Relaxed structures: P2/c ScNbO4(010) on Fd-3m C(100)

1 cell of ScNbO4(010) on 4 of C(100), with [100] along [011]; the film is strained by +4.7% and −1.3% in the plane and −2.0% along its normal. The learned potential PET-MAD placed the film on the substrate, for up to three pairs of terminations. DFT then relaxed up to 6 Å on each side of the interface, with the rest of the substrate held and the rest of the film rigid, and the same atoms of each slab alone.

The interface (64 C, 8 H, 8 Nb, 32 O and 8 Sc atoms), relaxed in r2SCAN+rVV10:
120
Lattice="5.0329 0 0 0 5.0329 0 0 0 50.4" pbc="T T F"
H 2.271 1.26 7.032
H 4.787 1.26 7.032
H 2.271 3.776 7.032
H 4.787 3.776 7.032
H 1.155 1.256 7.797
H 3.671 1.256 7.797
H 1.155 3.772 7.797
H 3.671 3.772 7.797
C 0.148 1.259 8.049
C 2.665 1.259 8.049
C 0.148 3.776 8.049
C 2.665 3.776 8.049
C 2.511 0.001 8.884
C 5.028 0.001 8.884
C 2.511 2.517 8.884
C 5.028 2.517 8.884
C 1.256 0 9.783
C 3.773 0 9.783
C 1.256 2.517 9.783
C 3.773 2.517 9.783
C 1.259 1.258 10.666
C 3.775 1.258 10.666
C 1.259 3.775 10.666
C 3.775 3.775 10.666
C 0 1.258 11.554
C 2.516 1.258 11.554
C 0 3.774 11.554
C 2.516 3.774 11.554
C 0 0 12.44
C 2.517 0 12.44
C 0 2.517 12.44
C 2.517 2.517 12.44
C 1.258 0 13.33
C 3.775 0 13.33
C 1.258 2.517 13.33
C 3.775 2.517 13.33
C 1.258 1.258 14.219
C 3.775 1.258 14.219
C 1.258 3.775 14.219
C 3.775 3.775 14.219
C 0 1.258 15.109
C 2.517 1.258 15.109
C 0 3.775 15.109
C 2.517 3.775 15.109
C 0 0 15.999
C 2.517 0 15.999
C 0 2.517 15.999
C 2.517 2.517 15.999
C 1.258 0 16.889
C 3.775 0 16.889
C 1.258 2.517 16.889
C 3.775 2.517 16.889
C 1.268 1.26 17.778
C 3.764 1.263 17.779
C 1.27 3.773 17.778
C 3.766 3.77 17.778
C 5.032 1.26 18.618
C 0.002 3.771 18.619
C 2.515 1.261 18.723
C 2.52 3.773 18.723
C 0.011 2.514 19.482
C 5.018 5.032 19.457
C 2.509 0.001 19.642
C 2.526 2.518 19.661
C 1.155 5.029 20.417
C 3.847 0.015 20.468
C 1.19 2.523 20.5
C 3.875 2.504 20.462
C 0.813 1.227 21.245
C 4.243 3.777 21.234
C 4.203 1.255 21.325
C 0.801 3.817 21.284
O 1.444 0.988 22.512
O 3.887 3.727 22.626
Sc 3.142 1.856 23.308
Nb 0.587 4.456 23.492
O 1.66 3.08 24.139
O 4.482 0.833 24.336
O 1.825 0.552 25.034
O 4.459 3.384 25.114
Nb 0.634 1.98 25.733
Sc 3.203 4.572 26.263
O 1.973 2.862 26.748
O 4.386 1.192 26.869
O 1.958 0.341 27.969
O 4.337 3.758 27.969
Sc 3.146 2.048 28.396
Nb 0.632 4.563 29.052
O 4.584 1.098 29.55
O 1.714 3.003 29.552
O 1.712 0.484 30.699
O 4.583 3.613 30.701
Nb 0.63 2.046 31.198
Sc 3.145 4.562 31.856
O 4.335 1.242 32.281
O 1.958 2.857 32.282
O 1.958 0.341 33.525
O 4.337 3.758 33.525
Sc 3.146 2.048 33.952
Nb 0.632 4.563 34.609
O 4.584 1.098 35.107
O 1.714 3.003 35.109
O 1.712 0.484 36.255
O 4.583 3.613 36.258
Nb 0.63 2.046 36.755
Sc 3.145 4.562 37.412
O 4.335 1.242 37.837
O 1.958 2.857 37.839
O 1.952 0.349 39.054
O 4.341 3.748 39.057
Sc 3.145 2.048 39.514
Nb 0.632 4.563 40.123
O 4.567 1.058 40.657
O 1.726 3.04 40.659
O 1.753 0.527 41.786
O 4.537 3.563 41.789
Nb 0.627 2.044 42.369
Sc 3.143 4.559 42.747
O 4.465 1.046 43.386
O 1.828 3.04 43.385

The strained slab of P2/c ScNbO4(010) alone (8 Nb, 32 O and 8 Sc atoms), relaxed in r2SCAN+rVV10:
48
Lattice="5.0329 0 0 0 5.0329 0 0 0 34.56" pbc="T T F"
O 1.807 0.493 6.797
O 4.435 3.551 6.799
Sc 3.12 2.02 7.423
Nb 0.605 4.538 7.812
O 4.516 1.032 8.391
O 1.729 3.014 8.39
O 1.701 0.492 9.526
O 4.546 3.555 9.528
Nb 0.606 2.023 10.051
Sc 3.123 4.539 10.666
O 4.314 1.207 11.12
O 1.931 2.839 11.121
O 1.934 0.314 12.345
O 4.313 3.731 12.346
Sc 3.122 2.021 12.772
Nb 0.608 4.536 13.429
O 4.56 1.071 13.927
O 1.689 2.976 13.929
O 1.688 0.458 15.076
O 4.559 3.587 15.078
Nb 0.606 2.02 15.575
Sc 3.121 4.536 16.232
O 4.311 1.215 16.657
O 1.934 2.83 16.659
O 1.934 0.314 17.902
O 4.313 3.731 17.902
Sc 3.122 2.021 18.329
Nb 0.608 4.536 18.986
O 4.56 1.071 19.484
O 1.689 2.976 19.485
O 1.688 0.458 20.632
O 4.559 3.587 20.634
Nb 0.606 2.02 21.132
Sc 3.121 4.536 21.789
O 4.311 1.215 22.214
O 1.934 2.83 22.216
O 1.928 0.323 23.431
O 4.317 3.721 23.434
Sc 3.121 2.022 23.891
Nb 0.608 4.537 24.5
O 4.543 1.032 25.034
O 1.702 3.013 25.036
O 1.729 0.5 26.163
O 4.512 3.536 26.166
Nb 0.602 2.017 26.746
Sc 3.119 4.532 27.124
O 4.441 1.02 27.763
O 1.804 3.013 27.762
